Relaxed structures from a DFT study of the reaction SiH2CH3* + H* → SiH2* + CH4(g) (elimination from an adsorbed fragment; the group's CH3 leaves with the other site's H) at neighbouring atoms of two dimers in one row (Ge-SiH2CH3 and Ge-H) on otherwise H-covered Si(001)-2×1

They can include metastable forms and reference structures, such as a clean host or a free molecule. Learned potentials proposed many of the starting structures, and made any amorphous part.

A slab (CGe2H52Si111), relaxed in r2SCAN+rVV10 with the first 64 atoms held:
166
Lattice="15.3748 0 0 0 15.3748 0 0 0 27.5" pbc="T T F"
H 1.922 0.789 6
H 5.766 0.789 6
H 9.609 0.789 6
H 13.453 0.789 6
H 1.922 3.055 6
H 5.766 3.055 6
H 9.609 3.055 6
H 13.453 3.055 6
H 1.922 4.633 6
H 5.766 4.633 6
H 9.609 4.633 6
H 13.453 4.633 6
H 1.922 6.899 6
H 5.766 6.899 6
H 9.609 6.899 6
H 13.453 6.899 6
H 1.922 8.476 6
H 5.766 8.476 6
H 9.609 8.476 6
H 13.453 8.476 6
H 1.922 10.742 6
H 5.766 10.742 6
H 9.609 10.742 6
H 13.453 10.742 6
H 1.922 12.32 6
H 5.766 12.32 6
H 9.609 12.32 6
H 13.453 12.32 6
H 1.922 14.586 6
H 5.766 14.586 6
H 9.609 14.586 6
H 13.453 14.586 6
Si 1.922 1.922 6.968
Si 5.766 1.922 6.968
Si 9.609 1.922 6.968
Si 13.453 1.922 6.968
Si 1.922 5.766 6.968
Si 5.766 5.766 6.968
Si 9.609 5.766 6.968
Si 13.453 5.766 6.968
Si 1.922 9.609 6.968
Si 5.766 9.609 6.968
Si 9.609 9.609 6.968
Si 13.453 9.609 6.968
Si 1.922 13.453 6.968
Si 5.766 13.453 6.968
Si 9.609 13.453 6.968
Si 13.453 13.453 6.968
Si 0 1.922 8.327
Si 3.844 1.922 8.327
Si 7.687 1.922 8.327
Si 11.531 1.922 8.327
Si 0 5.766 8.327
Si 3.844 5.766 8.327
Si 7.687 5.766 8.327
Si 11.531 5.766 8.327
Si 0 9.609 8.327
Si 3.844 9.609 8.327
Si 7.687 9.609 8.327
Si 11.531 9.609 8.327
Si 0 13.453 8.327
Si 3.844 13.453 8.327
Si 7.687 13.453 8.327
Si 11.531 13.453 8.327
Si 3.876 0 9.683
Si 7.655 0 9.685
Si 11.565 0 9.683
Si 15.342 0 9.684
Si 3.876 3.843 9.683
Si 7.655 3.844 9.684
Si 11.566 3.843 9.682
Si 15.342 3.844 9.684
Si 3.876 7.687 9.684
Si 7.655 7.688 9.685
Si 11.563 7.687 9.684
Si 15.342 7.687 9.684
Si 3.876 11.531 9.684
Si 7.655 11.531 9.685
Si 11.563 11.532 9.685
Si 15.341 11.531 9.685
Si 1.922 0 10.958
Si 9.611 0 10.959
Si 1.922 3.844 10.959
Si 9.613 3.842 10.955
Si 1.922 7.687 10.959
Si 9.61 7.688 10.96
Si 1.922 11.531 10.959
Si 9.61 11.532 10.961
Si 5.764 0.001 11.123
Si 13.453 0.001 11.125
Si 5.764 3.843 11.123
Si 13.453 3.844 11.126
Si 5.765 7.686 11.125
Si 13.452 7.686 11.126
Si 5.766 11.532 11.126
Si 13.452 11.531 11.127
Si 1.921 1.922 12.274
Si 9.61 1.922 12.273
Si 1.922 5.766 12.275
Si 9.61 5.763 12.271
Si 1.922 9.609 12.275
Si 9.608 9.61 12.276
Si 1.921 13.453 12.274
Si 9.608 13.454 12.277
Si 5.764 1.922 12.526
Si 13.452 1.922 12.528
Si 5.763 5.763 12.525
Si 13.451 5.765 12.529
Si 5.762 9.609 12.525
Si 13.451 9.608 12.528
Si 5.762 13.456 12.526
Si 13.452 13.454 12.527
Si 0.109 1.922 13.768
Si 3.734 1.922 13.768
Si 7.795 1.924 13.764
Si 11.421 1.923 13.768
Si 7.797 5.748 13.753
Si 0.108 5.765 13.768
Si 3.735 5.765 13.769
Si 11.418 5.765 13.769
Si 0.108 9.609 13.768
Si 3.734 9.609 13.77
Si 7.793 9.599 13.753
Si 11.421 9.607 13.772
Si 0.108 13.453 13.768
Si 3.733 13.453 13.768
Si 7.792 13.478 13.763
Si 11.423 13.456 13.77
Si 0.717 0 14.987
Si 3.125 0 14.987
Si 8.403 0.012 14.988
Si 10.811 0.003 14.989
Si 0.718 3.844 14.987
Si 3.126 3.844 14.988
Si 8.4 3.84 14.982
Si 10.808 3.843 14.987
Si 0.718 7.687 14.987
Si 3.126 7.687 14.989
Si 10.823 7.685 14.994
Si 0.717 11.531 14.987
Si 3.126 11.531 14.988
Ge 8.394 11.535 15.019
Si 10.841 11.532 14.995
Ge 8.369 7.675 15.053
H 0.181 0 16.381
H 3.66 0.001 16.381
H 7.864 0.009 16.38
H 11.346 0.005 16.383
H 0.182 3.843 16.381
H 3.662 3.844 16.382
H 7.864 3.843 16.377
H 11.341 3.844 16.382
H 0.182 7.687 16.381
H 3.66 7.687 16.384
H 11.382 7.683 16.38
H 0.182 11.531 16.381
H 3.661 11.531 16.382
H 11.383 11.532 16.386
H 7.843 11.533 16.454
Si 7.403 7.676 17.232
H 6.513 8.864 17.338
H 6.553 6.46 17.355
H 9.371 6.84 18.482
H 9.33 8.604 18.481
C 8.714 7.707 18.565
H 8.257 7.697 19.557

A slab (Ge2H48Si111), relaxed in r2SCAN+rVV10 with the first 64 atoms held:
161
Lattice="15.3748 0 0 0 15.3748 0 0 0 27.5" pbc="T T F"
H 1.922 0.789 6
H 5.766 0.789 6
H 9.609 0.789 6
H 13.453 0.789 6
H 1.922 3.055 6
H 5.766 3.055 6
H 9.609 3.055 6
H 13.453 3.055 6
H 1.922 4.633 6
H 5.766 4.633 6
H 9.609 4.633 6
H 13.453 4.633 6
H 1.922 6.899 6
H 5.766 6.899 6
H 9.609 6.899 6
H 13.453 6.899 6
H 1.922 8.476 6
H 5.766 8.476 6
H 9.609 8.476 6
H 13.453 8.476 6
H 1.922 10.742 6
H 5.766 10.742 6
H 9.609 10.742 6
H 13.453 10.742 6
H 1.922 12.32 6
H 5.766 12.32 6
H 9.609 12.32 6
H 13.453 12.32 6
H 1.922 14.586 6
H 5.766 14.586 6
H 9.609 14.586 6
H 13.453 14.586 6
Si 1.922 1.922 6.968
Si 5.766 1.922 6.968
Si 9.609 1.922 6.968
Si 13.453 1.922 6.968
Si 1.922 5.766 6.968
Si 5.766 5.766 6.968
Si 9.609 5.766 6.968
Si 13.453 5.766 6.968
Si 1.922 9.609 6.968
Si 5.766 9.609 6.968
Si 9.609 9.609 6.968
Si 13.453 9.609 6.968
Si 1.922 13.453 6.968
Si 5.766 13.453 6.968
Si 9.609 13.453 6.968
Si 13.453 13.453 6.968
Si 0 1.922 8.327
Si 3.844 1.922 8.327
Si 7.687 1.922 8.327
Si 11.531 1.922 8.327
Si 0 5.766 8.327
Si 3.844 5.766 8.327
Si 7.687 5.766 8.327
Si 11.531 5.766 8.327
Si 0 9.609 8.327
Si 3.844 9.609 8.327
Si 7.687 9.609 8.327
Si 11.531 9.609 8.327
Si 0 13.453 8.327
Si 3.844 13.453 8.327
Si 7.687 13.453 8.327
Si 11.531 13.453 8.327
Si 3.88 -0.001 9.686
Si 7.657 0 9.688
Si 11.56 0 9.687
Si 15.34 0 9.686
Si 3.873 3.843 9.68
Si 7.648 3.842 9.677
Si 11.57 3.841 9.676
Si 15.346 3.843 9.681
Si 3.881 7.688 9.689
Si 7.655 7.687 9.688
Si 11.556 7.687 9.69
Si 15.342 7.687 9.686
Si 3.879 11.532 9.684
Si 7.65 11.533 9.682
Si 11.566 11.533 9.68
Si 15.344 11.532 9.684
Si 9.61 3.82 10.934
Si 9.611 11.552 10.944
Si 1.922 3.842 10.96
Si 1.923 7.69 10.96
Si 9.603 7.701 10.977
Si 1.924 11.533 10.957
Si 1.922 15.372 10.957
Si 9.609 15.36 10.968
Si 5.76 3.835 11.119
Si 13.456 3.833 11.12
Si 5.773 7.701 11.138
Si 13.447 7.693 11.126
Si 5.763 11.542 11.129
Si 13.454 11.542 11.122
Si 5.768 15.363 11.131
Si 13.449 15.368 11.128
Si 9.598 5.738 12.246
Si 1.921 1.919 12.274
Si 9.606 1.915 12.27
Si 1.922 5.766 12.272
Si 1.926 9.613 12.276
Si 9.58 9.646 12.276
Si 9.586 13.446 12.297
Si 1.923 13.453 12.277
Si 5.762 1.917 12.523
Si 13.452 1.917 12.529
Si 5.748 5.758 12.515
Si 13.473 5.759 12.513
Si 5.783 9.628 12.541
Si 13.459 9.619 12.523
Si 5.795 13.451 12.549
Si 13.436 13.452 12.54
Si 7.786 5.672 13.737
Si 11.428 5.677 13.732
Si 11.418 9.747 13.749
Si 0.109 1.917 13.768
Si 3.734 1.917 13.767
Si 7.792 1.891 13.761
Si 11.417 1.9 13.766
Si 0.115 5.764 13.773
Si 3.729 5.764 13.773
Si 0.112 9.617 13.769
Si 3.741 9.619 13.768
Si 7.803 9.84 13.794
Si 7.809 13.368 13.819
Si 11.402 13.43 13.782
Si 0.104 13.452 13.764
Si 3.744 13.451 13.762
Si 10.732 7.708 14.652
Ge 8.259 7.73 14.857
Si 0.718 3.838 14.989
Si 3.126 3.838 14.988
Si 8.391 3.794 15.003
Si 10.795 3.804 15.008
Si 0.719 7.692 14.985
Si 3.129 7.695 14.984
Si 0.719 11.537 14.99
Si 3.128 11.537 14.99
Si 8.382 15.34 14.97
Si 0.719 15.37 14.987
Si 3.127 15.368 14.985
Si 10.792 15.359 14.985
Si 10.706 11.57 15.061
Ge 8.223 11.576 15.449
H 11.026 7.679 16.292
H 0.183 -0.001 16.38
H 3.661 0.001 16.38
H 7.862 0.013 16.37
H 11.331 0.008 16.378
H 0.181 3.842 16.382
H 3.66 3.842 16.382
H 7.846 3.829 16.393
H 11.35 3.846 16.394
H 0.184 7.688 16.38
H 3.659 7.687 16.381
H 0.18 11.532 16.382
H 3.661 11.534 16.385
H 11.456 11.529 16.357
Si 9.418 7.663 16.877
H 9.583 6.408 17.651
H 9.59 8.874 17.712

A slab (Ge2H48Si111), relaxed in r2SCAN+rVV10 with the first 64 atoms held:
161
Lattice="15.3748 0 0 0 15.3748 0 0 0 27.5" pbc="T T F"
H 1.922 0.789 6
H 5.766 0.789 6
H 9.609 0.789 6
H 13.453 0.789 6
H 1.922 3.055 6
H 5.766 3.055 6
H 9.609 3.055 6
H 13.453 3.055 6
H 1.922 4.633 6
H 5.766 4.633 6
H 9.609 4.633 6
H 13.453 4.633 6
H 1.922 6.899 6
H 5.766 6.899 6
H 9.609 6.899 6
H 13.453 6.899 6
H 1.922 8.476 6
H 5.766 8.476 6
H 9.609 8.476 6
H 13.453 8.476 6
H 1.922 10.742 6
H 5.766 10.742 6
H 9.609 10.742 6
H 13.453 10.742 6
H 1.922 12.32 6
H 5.766 12.32 6
H 9.609 12.32 6
H 13.453 12.32 6
H 1.922 14.586 6
H 5.766 14.586 6
H 9.609 14.586 6
H 13.453 14.586 6
Si 1.922 1.922 6.968
Si 5.766 1.922 6.968
Si 9.609 1.922 6.968
Si 13.453 1.922 6.968
Si 1.922 5.766 6.968
Si 5.766 5.766 6.968
Si 9.609 5.766 6.968
Si 13.453 5.766 6.968
Si 1.922 9.609 6.968
Si 5.766 9.609 6.968
Si 9.609 9.609 6.968
Si 13.453 9.609 6.968
Si 1.922 13.453 6.968
Si 5.766 13.453 6.968
Si 9.609 13.453 6.968
Si 13.453 13.453 6.968
Si 0 1.922 8.327
Si 3.844 1.922 8.327
Si 7.687 1.922 8.327
Si 11.531 1.922 8.327
Si 0 5.766 8.327
Si 3.844 5.766 8.327
Si 7.687 5.766 8.327
Si 11.531 5.766 8.327
Si 0 9.609 8.327
Si 3.844 9.609 8.327
Si 7.687 9.609 8.327
Si 11.531 9.609 8.327
Si 0 13.453 8.327
Si 3.844 13.453 8.327
Si 7.687 13.453 8.327
Si 11.531 13.453 8.327
Si 15.334 -0.001 9.687
Si 3.877 3.846 9.691
Si 7.653 3.846 9.692
Si 11.546 3.85 9.699
Si 15.334 3.844 9.687
Si 3.873 7.68 9.676
Si 7.657 7.684 9.678
Si 11.584 7.673 9.668
Si 15.349 7.685 9.681
Si 3.873 11.538 9.676
Si 7.657 11.535 9.678
Si 11.584 11.545 9.668
Si 15.349 11.534 9.681
Si 3.877 15.372 9.691
Si 7.653 15.372 9.692
Si 11.546 15.368 9.7
Si 9.63 7.65 10.92
Si 9.63 11.568 10.92
Si 1.916 0.001 10.959
Si 1.916 3.843 10.959
Si 9.59 3.862 10.997
Si 1.926 7.687 10.959
Si 1.926 11.532 10.959
Si 9.59 15.357 10.997
Si 5.768 3.849 11.141
Si 13.442 3.845 11.134
Si 5.759 7.671 11.108
Si 13.463 7.68 11.12
Si 5.759 11.547 11.108
Si 13.463 11.539 11.119
Si 5.768 15.369 11.141
Si 13.442 15.373 11.134
Si 9.714 9.609 12.131
Si 1.914 1.922 12.276
Si 9.597 1.922 12.29
Si 1.913 5.765 12.275
Si 9.57 5.794 12.336
Si 1.945 9.609 12.274
Si 9.57 13.424 12.336
Si 1.913 13.453 12.274
Si 5.761 1.922 12.537
Si 13.441 1.922 12.536
Si 13.439 5.769 12.539
Si 5.755 9.609 12.459
Si 13.488 9.609 12.501
Si 13.439 13.45 12.539
Si 5.765 5.776 12.554
Si 5.765 13.442 12.554
Si 7.868 9.609 13.477
Si 11.455 9.609 13.706
Si 0.101 1.922 13.77
Si 3.726 1.922 13.771
Si 7.787 1.922 13.783
Si 11.409 1.922 13.783
Si 0.102 5.768 13.772
Si 3.723 5.765 13.768
Si 11.407 5.778 13.797
Si 0.128 9.609 13.759
Si 3.761 9.609 13.77
Si 11.407 13.441 13.797
Si 0.102 13.45 13.772
Si 3.723 13.454 13.768
Si 7.759 5.806 13.875
Si 7.759 13.413 13.875
Si 0.71 -0.001 14.989
Si 3.118 0 14.99
Si 8.389 0.003 15.024
Si 0.71 3.844 14.989
Si 3.118 3.844 14.99
Si 8.389 3.84 15.024
Si 10.801 3.846 15.007
Si 0.724 7.691 14.986
Si 3.133 7.689 14.987
Si 10.836 7.738 14.975
Ge 8.39 7.866 15.035
Ge 8.391 11.352 15.035
Si 0.723 11.528 14.986
Si 3.133 11.529 14.987
Si 10.836 11.481 14.975
Si 10.801 15.372 15.007
H 0.175 -0.001 16.383
H 3.654 -0.001 16.384
H 7.874 0.047 16.424
H 11.34 0.005 16.399
H 0.175 3.844 16.383
H 3.654 3.846 16.384
H 7.873 3.796 16.424
H 11.34 3.84 16.399
H 0.188 7.701 16.379
H 3.667 7.684 16.382
H 11.394 7.785 16.359
H 11.395 11.434 16.359
H 0.188 11.517 16.379
H 3.666 11.535 16.382
H 6.108 9.61 16.493
Si 7.599 9.609 16.558
H 8.002 9.609 17.993
